Relaxed structures: P-4m2 InGaSb2(112) [zincblende (110)] on P42/mnm ZnF2(100)

1 cell of InGaSb2(112) on 4 of ZnF2(100), with [1-10] along [001]; the film is strained by +4.5% and −0.3% in the plane and −0.8% along its normal. The learned potential PET-MAD placed the film on the substrate, for up to three pairs of terminations. DFT then relaxed up to 6 Å on each side of the interface, with the rest of the substrate held and the rest of the film rigid, and the same atoms of each slab alone.

The interface (64 F, 10 Ga, 10 In, 20 Sb and 32 Zn atoms), relaxed in r2SCAN+rVV10:
136
Lattice="6.264 0 0 0 9.3659 0 0 0 53.76" pbc="T T F"
F 3.129 1.724 6.725
F 6.261 1.724 6.725
F 3.129 6.408 6.725
F 6.261 6.408 6.725
Zn 1.564 2.306 7.699
Zn 4.696 2.306 7.699
Zn 1.564 6.989 7.699
Zn 4.696 6.989 7.699
F 3.131 3.37 8.575
F 6.263 3.37 8.575
F 3.131 8.053 8.575
F 6.263 8.053 8.575
F 1.568 0.973 9.189
F 4.699 0.973 9.189
F 1.568 5.656 9.189
F 4.699 5.656 9.189
Zn 0.001 0.006 10.074
Zn 3.133 0.006 10.074
Zn 0.001 4.689 10.074
Zn 3.133 4.689 10.074
F 1.568 3.748 10.977
F 4.7 3.748 10.977
F 1.568 8.43 10.977
F 4.7 8.43 10.977
F 0 1.41 11.512
F 3.132 1.41 11.512
F 0 6.093 11.512
F 3.132 6.093 11.512
Zn 1.566 2.341 12.418
Zn 4.698 2.341 12.418
Zn 1.566 7.024 12.418
Zn 4.698 7.024 12.418
F 0 3.265 13.342
F 3.132 3.265 13.342
F 0 7.948 13.342
F 3.132 7.948 13.342
F 1.566 0.923 13.836
F 4.698 0.923 13.836
F 1.566 5.606 13.836
F 4.698 5.606 13.836
Zn 0 0 14.76
Zn 3.132 0 14.76
Zn 0 4.683 14.76
Zn 3.132 4.683 14.76
F 1.566 3.76 15.683
F 4.698 3.76 15.683
F 1.566 8.443 15.683
F 4.698 8.443 15.683
F 0 1.418 16.178
F 3.132 1.418 16.178
F 0 6.101 16.178
F 3.132 6.101 16.178
Zn 1.566 2.341 17.101
Zn 4.698 2.341 17.101
Zn 1.566 7.024 17.101
Zn 4.698 7.024 17.101
F 0 3.265 18.025
F 3.132 3.265 18.025
F 0 7.948 18.025
F 3.132 7.948 18.025
F 1.566 0.923 18.519
F 4.698 0.923 18.519
F 1.566 5.606 18.519
F 4.698 5.606 18.519
Zn 0 0 19.443
Zn 3.132 0 19.443
Zn 0 4.683 19.443
Zn 3.132 4.683 19.443
F 1.58 3.736 20.333
F 4.682 3.728 20.334
F 1.579 8.427 20.334
F 4.684 8.415 20.33
F 3.135 1.382 20.918
F 6.255 1.368 20.898
F 3.133 6.084 20.902
F 6.263 6.055 20.898
Zn 4.679 2.321 21.794
Zn 1.584 2.366 21.775
Zn 4.678 7.021 21.782
Zn 1.592 7.066 21.777
F 6.243 3.325 22.534
F 6.247 8.006 22.541
F 3.155 3.343 22.709
F 3.161 8.056 22.724
F 1.551 5.726 23.237
F 1.513 1.047 23.258
F 4.71 5.712 23.332
F 4.731 0.973 23.355
Zn 0.034 4.652 23.97
Zn 0.021 9.289 24.018
Zn 3.051 0.063 24.243
Zn 3.079 4.716 24.235
F 1.46 3.764 24.926
F 1.468 8.414 24.923
F 4.846 3.769 24.975
F 4.951 8.3 25.118
Sb 3.229 1.173 26.667
Sb 2.951 6.047 26.667
Ga 4.459 8.209 27.05
In 4.4 3.682 27.165
In 1.533 1.169 28.877
Ga 1.61 5.877 28.946
Sb 0.093 8.102 28.884
Sb 0.133 3.636 29.073
Sb 3.223 5.832 31.086
Sb 3.174 1.317 31.188
Ga 4.731 3.561 31.172
In 4.7 8.276 31.155
Sb 0.073 3.488 33.303
Ga 1.612 1.235 33.369
In 1.575 5.917 33.372
Sb 0.074 8.347 33.438
Sb 3.205 1.184 35.525
In 4.707 3.614 35.594
Ga 4.744 8.298 35.591
Sb 3.206 6.044 35.66
Sb 0.073 8.246 37.747
In 1.575 1.31 37.816
Ga 1.612 5.994 37.813
Sb 0.074 3.74 37.882
Ga 4.744 3.691 40.035
Sb 3.205 5.943 39.969
In 4.707 8.372 40.038
Sb 3.206 1.437 40.104
Sb 0.073 3.639 42.191
Ga 1.612 1.387 42.258
In 1.575 6.069 42.26
Sb 0.074 8.499 42.326
Sb 3.246 1.317 44.395
Sb 3.267 6.168 44.516
Ga 4.772 8.431 44.521
In 4.777 3.74 44.569
Ga 1.176 6.123 46.124
In 1.106 1.393 46.204
Sb 6.062 8.301 46.86
Sb 6.246 3.894 47.003

The strained slab of P-4m2 InGaSb2(112) [zincblende (110)] alone (10 Ga, 10 In and 20 Sb atoms), relaxed in r2SCAN+rVV10:
40
Lattice="6.264 0 0 0 9.3659 0 0 0 33.6" pbc="T T F"
Sb 3.076 1.071 6.5
Sb 2.872 6.029 6.641
In 4.188 3.583 7.307
Ga 4.256 8.203 7.384
In 1.577 1.224 8.914
Ga 1.592 5.902 8.988
Sb 0.074 8.159 9.002
Sb 0.063 3.652 9.116
Sb 3.168 5.839 11.175
Sb 3.136 1.339 11.292
Ga 4.702 3.574 11.259
In 4.65 8.285 11.267
Sb 0.036 3.512 13.4
Ga 1.574 1.26 13.466
In 1.537 5.942 13.469
Sb 0.036 8.372 13.535
Sb 3.168 1.208 15.622
In 4.669 3.638 15.691
Ga 4.706 8.322 15.689
Sb 3.168 6.068 15.757
Sb 0.036 8.271 17.844
In 1.537 1.334 17.913
Ga 1.574 6.019 17.911
Sb 0.036 3.765 17.979
Ga 4.706 3.715 20.133
Sb 3.168 5.967 20.066
In 4.669 8.397 20.135
Sb 3.168 1.461 20.201
Sb 0.036 3.664 22.288
Ga 1.574 1.411 22.355
In 1.537 6.093 22.357
Sb 0.036 8.523 22.423
Sb 3.209 1.342 24.492
Sb 3.229 6.192 24.613
Ga 4.734 8.455 24.618
In 4.739 3.764 24.666
Ga 1.138 6.148 26.221
In 1.069 1.417 26.301
Sb 6.024 8.326 26.957
Sb 6.208 3.918 27.1
